Relaxed structures: Fm-3m YSb(100) on F-43m AlSb(100)

2 cells of YSb(100) on 2 of AlSb(100), with [010] along [001]; the film is strained by −0.4% and −0.4% in the plane and +0.3% along its normal. The learned potential PET-MAD placed the film on the substrate, for up to three pairs of terminations. DFT then relaxed up to 6 Å on each side of the interface, with the rest of the substrate held and the rest of the film rigid, and the same atoms of each slab alone.

The strained slab of Fm-3m YSb(100) alone (8 Sb and 8 Y atoms), relaxed in r2SCAN+rVV10:
16
Lattice="4.3594 4.3594 0 -4.3594 4.3594 0 0 0 23.04" pbc="T T F"
Sb -2.173 4.351 6.769
Sb 2.187 4.351 6.769
Y 0.007 2.172 7.007
Y 0.007 6.531 7.007
Y -2.17 4.349 9.927
Y 2.189 4.349 9.927
Sb 0.009 2.169 10.016
Sb 0.009 6.529 10.016
Sb -2.168 4.345 13.026
Sb 2.191 4.345 13.026
Y 0.013 2.165 13.108
Y 0.013 6.524 13.108
Y -2.171 4.347 16.018
Y 2.189 4.347 16.018
Sb 0.01 2.167 16.273
Sb 0.01 6.526 16.273

The interface (16 Al, 24 Sb and 8 Y atoms), relaxed in r2SCAN+rVV10:
48
Lattice="4.3594 4.3594 0 -4.3594 4.3594 0 0 0 50.4" pbc="T T F"
Sb 2.084 4.363 7.451
Al 2.192 2.814 9.466
Al 2.196 5.917 9.46
Sb 0.013 2.181 10.861
Sb 0.017 6.556 10.855
Al -4.339 4.366 12.418
Al -0.022 4.369 12.406
Sb -2.18 4.359 13.946
Sb 2.18 4.359 13.946
Al -2.18 2.18 15.487
Al 2.18 2.18 15.487
Sb 0 2.18 17.028
Sb 0 6.539 17.028
Al 0 0 18.57
Al 0 4.359 18.57
Sb -2.18 4.359 20.111
Sb 2.18 4.359 20.111
Al -2.18 2.18 21.652
Al 2.18 2.18 21.652
Sb 0 2.18 23.194
Sb 0 6.539 23.194
Al 0 0 24.735
Al 0 4.359 24.735
Sb -2.18 4.359 26.276
Sb 2.18 4.359 26.276
Al -2.144 2.231 27.829
Al -2.131 6.493 27.794
Sb 0.069 2.085 29.352
Sb 0.009 6.694 29.372
Al 0.614 4.402 30.636
Al 3.289 4.426 30.832
Sb -2.023 4.064 31.518
Sb 4.006 4.006 33.538
Sb -0.13 4.035 33.644
Y 1.951 6.257 33.709
Y -2.449 6.137 33.767
Y 4.061 4.07 36.711
Sb 1.872 1.888 36.778
Y -0.325 4.066 36.763
Sb 1.868 6.241 36.759
Sb -0.312 4.065 39.796
Sb 4.048 4.065 39.796
Y 1.87 1.884 39.878
Y 1.87 6.244 39.878
Y -0.314 4.067 42.787
Y 4.045 4.067 42.787
Sb 1.867 1.886 43.042
Sb 1.867 6.246 43.042
